Relaxed structures from a DFT study of an O vacancy holding one H in amorphous In-Ga-Zn oxide (In:Ga:Zn = 2:1:1)

They can include metastable forms and reference structures, such as a clean host or a free molecule. Learned potentials proposed many of the starting structures, and made any amorphous part.

A periodic cell (Ga18HIn36O98Zn18, charge +1), relaxed in HSE06:
171
Lattice="13.0015 0 0 0 13.0015 0 0 0 13.0015" pbc="T T T"
O 3.256 1.717 0.019
O 0.478 0.456 0.055
Zn 7.087 2.919 0.137
O 12.091 6.381 0.06
In 2.73 3.669 0.193
O 0.733 4.206 0.273
In 9.534 12.516 0.354
Ga 2.173 12.676 0.403
O 7.764 6.321 0.478
O 6.668 1.012 0.564
In 1.123 6.417 0.576
O 11.296 11.475 0.606
Ga 7.825 8.164 0.726
In 3.789 8.685 0.716
O 9.583 8.789 0.657
O 4.321 10.689 0.765
O 5.638 4.066 0.874
Ga 9.174 5.24 0.919
O 3.141 5.582 0.933
O 5.349 7.438 1.068
Zn 4.758 1.332 1.164
O 1.86 8.3 1.199
Ga 10.021 2.511 1.277
O 11.406 3.632 1.293
O 1.13 11.277 1.402
O 8.492 3.563 1.499
O 12.115 8.696 1.719
O 3.235 0.057 1.893
In 12.583 12.659 1.907
Ga 0.777 9.532 1.956
In 10.472 9.957 2.149
O 8.905 11.505 2.058
O 10.653 0.953 2.184
O 2.398 3.291 2.307
In 0.187 3.592 2.396
O 10 5.949 2.389
O 7.279 8.811 2.408
Zn 7.008 0.722 2.646
O 0.99 5.708 2.672
Zn 7.233 10.682 2.698
O 5.575 2.042 2.843
Ga 2.877 5.069 2.778
In 4.145 11.357 2.76
O 0.299 1.403 2.893
In 6.126 4.07 2.923
Zn 11.303 7.288 2.891
H 10.92 1.298 3.048
Zn 2.328 1.466 2.991
In 5.593 7.622 3.145
O 4.132 9.149 3.153
O 6.059 12.063 3.197
O 4.628 5.633 3.439
O 11.485 11.422 3.466
O 7.383 5.527 3.687
O 10.038 8.666 3.807
O 0.896 9.503 3.792
O 8.516 0.968 3.936
Ga 9.189 5.271 3.882
In 9.627 12.24 3.968
O 9.976 3.674 4.339
O 3.191 1.194 4.629
Zn 5.014 1.685 4.728
O 12.914 3.556 4.656
O 2.461 4.723 4.656
In 0.937 6.296 4.705
O 11.903 6.591 4.698
Zn 8.274 9.012 4.655
O 8.143 10.991 4.686
O 3.35 11.388 4.668
O 0.606 12.371 4.802
In 2.783 9.393 4.881
Ga 12.972 10.647 4.918
In 12.468 1.217 4.957
Ga 9.595 2.022 5.076
O 5.871 3.524 5.077
O 6.54 7.958 5.057
O 2.498 7.408 5.312
Zn 11.439 4.614 5.368
In 4.354 4.903 5.508
O 9.376 6.167 5.537
Zn 6.61 11.865 5.512
Ga 2.355 12.793 5.468
Zn 7.359 6.264 5.58
In 10.679 8.011 5.821
O 5.809 0.478 6.01
O 11.775 9.816 6.067
O 1.111 1.432 6.218
In 1.453 3.519 6.233
O 1.376 10.277 6.428
O 8.711 2.24 6.638
Zn 7.043 3.281 6.615
O 8.852 8.766 6.559
O 3.521 3.404 6.739
O 0.977 5.721 6.801
O 3.846 9.109 6.758
In 5.833 8.699 6.897
O 4.775 6.272 7.003
O 6.669 10.614 7.137
O 7.383 5.2 7.206
O 11.253 4.577 7.303
In 2.812 7.003 7.348
O 2.935 12.643 7.346
In 4.941 0.73 7.837
In 9.37 5.509 7.811
In 8.942 10.336 7.824
O 10.726 7.156 7.924
In 12.844 10.329 7.888
In 2.941 10.585 7.946
O 9.461 12.303 8.028
O 12.621 12.477 8.048
In 1.251 0.854 8.239
O 6.469 2.302 8.21
In 8.273 1.026 8.331
O 0.495 2.912 8.256
In 12.606 6.038 8.304
Ga 3.744 3.628 8.522
O 2.552 5.017 8.805
In 6.112 5.984 8.827
O 6.077 8.021 8.825
O 10.92 10.121 8.811
O 3.462 1.802 8.896
O 6.474 12.771 8.932
In 11.483 3.216 8.955
Ga 6.259 10.958 9.039
Ga 11.057 12.66 8.975
O 10.441 1.424 9.063
O 12.908 7.977 9.084
O 2.925 7.714 9.268
O 1.394 10.368 9.313
O 4.533 10.434 9.267
O 9.585 4.099 9.415
O 5.226 4.232 9.405
Ga 11.104 8.373 9.362
O 7.808 10.011 9.586
O 8.058 6.255 9.73
Zn 1.223 3.762 9.879
O 12.541 4.829 10.038
Ga 6.409 2.88 10.059
Zn 4.594 8.528 10.063
O 1.251 1.23 10.329
O 7.986 1.68 10.354
Zn 8.076 8.092 10.39
In 3.116 5.893 10.606
In 1.402 8.689 10.566
Ga 8.696 4.886 10.812
O 10.089 7.986 10.788
O 11.651 12.628 10.815
In 3.285 1.41 10.982
O 5.356 1.7 11.021
Zn 9.843 1.822 10.968
O 5.036 6.509 11.02
O 2.758 3.756 11.095
O 11.751 2.523 11.243
O 5.873 11.415 11.321
Ga 12.807 1.002 11.427
O 7.158 4.031 11.435
In 6.797 0.273 11.482
O 1.657 6.887 11.607
O 3.529 9.242 11.626
Zn 7.591 10.417 11.599
O 12.688 9.358 11.696
O 8.492 12.044 11.731
Zn 12.13 11.107 11.844
O 3.001 12.346 11.785
Ga 4.205 10.965 11.887
O 7.203 8.664 12.074
In 11.949 4.45 12.224
O 9.848 4.869 12.236
In 11.228 8.127 12.556
O 9.547 1.49 12.849
In 5.78 5.83 12.817

A periodic cell (Ga18HIn36O98Zn18, charge +1), relaxed in r2SCAN:
171
Lattice="13.0015 0 0 0 13.0015 0 0 0 13.0015" pbc="T T T"
Zn 7.31 2.828 0.135
In 2.638 3.608 0.125
O 12.114 6.349 0.078
O 0.683 4.167 0.38
O 7.802 6.308 0.359
Ga 2.235 12.707 0.362
In 9.551 12.719 0.486
O 6.576 0.983 0.552
In 1.158 6.414 0.562
Ga 7.829 8.153 0.615
O 9.575 8.807 0.56
O 11.271 11.472 0.6
O 4.366 10.698 0.731
O 5.693 3.934 0.805
O 3.186 5.505 0.809
In 3.884 8.658 0.764
Ga 9.203 5.236 0.904
O 5.396 7.303 1.05
Zn 4.715 1.466 1.081
O 1.891 8.313 1.137
O 11.328 3.617 1.402
O 1.141 11.284 1.46
Ga 9.955 2.464 1.623
O 8.43 3.674 1.685
O 12.116 8.729 1.756
In 12.57 12.735 1.775
O 3.261 0.075 1.882
Ga 0.803 9.521 1.972
O 10.641 0.774 2.105
In 10.349 9.962 2.09
O 8.901 11.574 2.113
O 2.38 3.253 2.346
O 9.952 6.107 2.331
O 7.357 8.873 2.285
In 0.141 3.488 2.467
Zn 6.826 0.696 2.561
Ga 2.934 5.021 2.631
O 1.183 5.731 2.737
Zn 7.298 10.713 2.724
In 4.193 11.374 2.704
O 5.391 2.054 2.844
In 6.241 4.024 2.833
Zn 11.335 7.342 2.908
O 0.381 1.275 2.977
O 4.338 9.074 3.018
Zn 2.397 1.429 3.054
In 5.876 7.556 3.079
O 6.077 12.028 3.292
O 4.565 5.368 3.467
O 11.399 11.226 3.485
O 8.371 1.213 3.625
O 7.23 5.833 3.599
Ga 9.067 5.485 3.796
O 10.014 8.689 3.834
O 1.124 9.184 3.822
In 9.73 12.656 3.939
O 9.707 3.809 4.241
H 11.356 10.704 4.315
O 12.689 3.581 4.563
O 11.901 6.581 4.65
O 3.43 11.258 4.641
O 3.258 1.169 4.719
In 3.137 9.188 4.744
Zn 8.345 9.229 4.737
Zn 5.093 1.775 4.782
O 6.747 3.309 4.792
In 0.975 6.343 4.758
O 8.324 11.202 4.77
In 12.328 0.616 4.931
Ga 8.478 2.561 4.873
O 0.764 11.995 4.864
O 2.236 4.575 5.115
O 2.913 7.144 5.121
O 6.595 8.114 5.06
Ga 0.415 10.233 5.168
Zn 11.223 4.595 5.286
Ga 2.454 12.686 5.435
In 4.152 5.252 5.526
O 9.333 6.22 5.526
Zn 6.699 11.917 5.508
Zn 7.334 6.397 5.624
In 10.685 7.985 5.833
O 5.891 0.523 6.025
O 11.857 9.759 6.033
O 1.028 1.167 6.105
In 1.1 3.215 6.064
O 4.618 3.474 6.543
O 8.85 8.8 6.601
O 1.478 9.791 6.648
O 8.658 2.425 6.672
O 3.962 9.133 6.739
Zn 6.733 3.45 6.789
O 0.882 6.59 6.868
In 5.963 8.726 6.986
O 4.814 6.457 7.111
O 11.291 4.651 7.25
O 7.326 5.314 7.219
O 6.687 10.69 7.202
In 2.801 7.297 7.327
O 2.95 12.542 7.328
In 9.342 5.511 7.798
In 8.904 10.451 7.785
In 5.018 0.692 7.855
O 10.672 7.193 7.963
In 12.861 10.182 8.038
In 2.999 10.535 8.026
O 9.458 12.393 8.016
O 12.618 12.362 8.027
O 0.445 2.815 8.069
In 1.238 0.718 8.172
In 8.342 1.159 8.329
O 6.478 2.305 8.323
Ga 3.934 3.619 8.253
In 12.582 6.165 8.358
O 2.586 4.86 8.528
O 3.446 1.846 8.69
O 10.867 10.182 8.82
In 11.454 3.239 8.875
In 6.089 6.035 8.902
O 6.189 8.104 8.956
Ga 11.056 12.634 8.971
O 6.509 12.793 9.027
O 10.482 1.436 9.112
O 12.808 8.12 9.224
Ga 6.293 10.979 9.19
O 2.961 7.713 9.326
O 9.573 4.108 9.4
Ga 10.966 8.429 9.399
O 1.453 10.401 9.421
O 4.561 10.408 9.361
O 5.186 4.255 9.457
O 7.902 10.096 9.635
Zn 1.267 3.685 9.654
O 8.074 6.277 9.732
O 12.595 4.764 9.951
Ga 6.404 2.917 10.124
O 1.239 1.269 10.22
Zn 4.649 8.479 10.184
Zn 7.989 8.148 10.325
O 8.015 1.733 10.411
In 3.101 5.792 10.447
In 1.45 8.694 10.681
Ga 8.712 4.927 10.814
O 10.022 7.994 10.846
O 11.685 12.599 10.794
In 3.277 1.436 10.864
O 5.324 1.7 11.007
O 2.68 3.72 11.017
O 5.011 6.499 10.979
Zn 9.834 1.899 11.08
O 11.737 2.49 11.302
O 5.95 11.372 11.317
Ga 12.822 0.983 11.364
In 6.809 0.271 11.462
O 7.162 4.085 11.461
O 1.647 6.771 11.542
O 3.539 9.213 11.672
Zn 7.768 10.461 11.674
O 3.041 12.34 11.724
O 12.762 9.373 11.823
Ga 4.244 10.949 11.846
O 8.568 12.132 11.822
Zn 12.11 11.096 11.871
O 7.142 8.732 12.022
O 9.87 4.835 12.228
In 11.94 4.385 12.282
In 11.265 8.114 12.565
In 5.81 5.705 12.738
O 3.171 1.666 12.944
O 0.53 0.454 12.981
O 9.272 1.777 12.981

A periodic cell (Ga18HIn36O98Zn18, charge +1), relaxed in HSE06:
171
Lattice="13.0015 0 0 0 13.0015 0 0 0 13.0015" pbc="T T T"
Zn 7.299 2.852 0.147
In 2.596 3.597 0.111
O 12.138 6.359 0.057
O 0.672 4.186 0.384
O 7.794 6.327 0.377
Ga 2.217 12.681 0.368
O 6.571 1.011 0.543
In 9.562 12.709 0.477
In 1.168 6.416 0.563
Ga 7.875 8.169 0.617
O 9.617 8.797 0.569
O 11.279 11.483 0.59
O 5.731 3.986 0.834
O 3.172 5.471 0.8
In 3.878 8.662 0.771
O 4.342 10.693 0.752
Ga 9.185 5.24 0.908
Zn 4.703 1.457 1.088
O 5.348 7.291 1.096
O 1.896 8.312 1.145
O 11.349 3.604 1.394
O 1.12 11.289 1.437
Ga 9.973 2.457 1.579
O 8.462 3.659 1.663
O 12.127 8.732 1.763
In 12.561 12.753 1.754
O 3.248 0.068 1.873
Ga 0.806 9.525 1.972
O 10.639 0.774 2.09
In 10.373 9.963 2.09
O 8.937 11.569 2.1
O 2.341 3.242 2.343
O 9.942 6.098 2.336
O 7.368 8.901 2.261
In 0.137 3.487 2.475
Zn 6.822 0.719 2.56
Ga 2.925 5.002 2.613
O 1.196 5.731 2.749
Zn 7.327 10.747 2.736
In 4.191 11.38 2.714
O 5.375 2.062 2.847
In 6.202 4.036 2.861
Zn 11.322 7.345 2.915
O 0.352 1.267 2.979
O 4.357 9.08 3.038
Zn 2.367 1.414 3.051
In 5.918 7.61 3.082
O 6.064 12.043 3.253
O 4.522 5.3 3.495
O 11.405 11.217 3.485
O 8.371 1.199 3.628
O 7.207 5.85 3.603
Ga 9.045 5.492 3.798
O 10.02 8.7 3.832
O 1.145 9.218 3.814
In 9.738 12.661 3.922
O 9.683 3.826 4.257
H 11.356 10.697 4.31
O 12.685 3.63 4.551
O 3.42 11.24 4.635
O 3.217 1.154 4.72
O 11.915 6.599 4.659
In 3.134 9.166 4.731
O 8.3 11.218 4.721
Zn 5.055 1.754 4.774
O 6.755 3.311 4.782
In 0.972 6.297 4.778
Zn 8.373 9.253 4.774
In 12.316 0.571 4.924
Ga 8.474 2.554 4.861
O 0.765 11.991 4.871
O 2.891 7.133 5.126
O 6.61 8.134 5.082
O 2.206 4.556 5.192
Ga 0.423 10.232 5.17
Zn 11.201 4.612 5.284
Ga 2.451 12.662 5.441
In 4.119 5.231 5.537
O 9.337 6.24 5.516
Zn 6.7 11.917 5.526
Zn 7.342 6.412 5.634
In 10.702 7.991 5.828
O 5.843 0.504 6.021
O 11.872 9.75 6.03
O 0.972 1.164 6.112
In 1.043 3.193 6.066
O 4.63 3.476 6.553
O 8.912 8.834 6.611
O 8.641 2.378 6.654
O 3.937 9.123 6.727
O 1.467 9.81 6.658
Zn 6.743 3.449 6.78
O 0.891 6.592 6.88
In 5.928 8.738 6.99
O 4.809 6.441 7.094
O 11.285 4.647 7.25
O 7.351 5.316 7.223
O 6.712 10.669 7.19
In 2.807 7.282 7.329
O 2.915 12.54 7.331
In 9.352 5.515 7.808
In 8.924 10.443 7.828
In 5.034 0.724 7.862
O 10.677 7.181 7.963
In 12.859 10.181 8.039
In 2.986 10.537 8.017
O 12.618 12.353 8.045
O 0.443 2.808 8.079
O 9.459 12.385 8.059
In 1.225 0.712 8.165
In 8.348 1.154 8.327
O 6.496 2.305 8.322
Ga 3.953 3.622 8.263
In 12.581 6.168 8.344
O 2.618 4.868 8.55
O 3.47 1.85 8.697
O 10.88 10.159 8.823
In 11.463 3.258 8.883
In 6.1 6.028 8.889
O 6.18 8.081 8.932
Ga 11.065 12.66 8.975
O 6.506 12.787 8.993
O 10.496 1.456 9.097
O 12.811 8.105 9.22
Ga 6.288 10.983 9.159
O 2.962 7.698 9.323
O 4.575 10.381 9.301
O 9.589 4.125 9.405
O 5.22 4.255 9.449
Ga 10.979 8.413 9.398
O 1.456 10.374 9.413
Zn 1.278 3.714 9.634
O 7.878 10.086 9.635
O 8.069 6.27 9.742
O 12.604 4.781 9.925
Ga 6.417 2.907 10.122
O 1.259 1.232 10.211
Zn 4.641 8.479 10.169
Zn 7.998 8.136 10.344
O 8.019 1.708 10.396
In 3.112 5.796 10.461
In 1.446 8.68 10.666
Ga 8.715 4.922 10.817
O 10.036 7.996 10.845
O 11.686 12.619 10.795
In 3.28 1.439 10.865
O 5.327 1.684 10.981
O 2.673 3.724 11.015
O 5.012 6.482 10.999
Zn 9.846 1.887 11.062
O 11.761 2.51 11.291
O 5.92 11.396 11.302
Ga 12.836 0.996 11.354
In 6.808 0.279 11.473
O 7.184 4.061 11.458
O 1.677 6.787 11.555
O 3.56 9.22 11.676
Zn 7.721 10.471 11.656
O 3.041 12.341 11.743
O 12.758 9.373 11.8
Ga 4.239 10.954 11.875
Zn 12.116 11.103 11.865
O 8.534 12.129 11.852
O 7.16 8.729 12.038
O 9.872 4.862 12.236
In 11.929 4.386 12.306
In 11.284 8.112 12.553
In 5.805 5.74 12.767
O 3.184 1.685 12.934
O 0.534 0.468 12.976
O 9.307 1.75 12.955
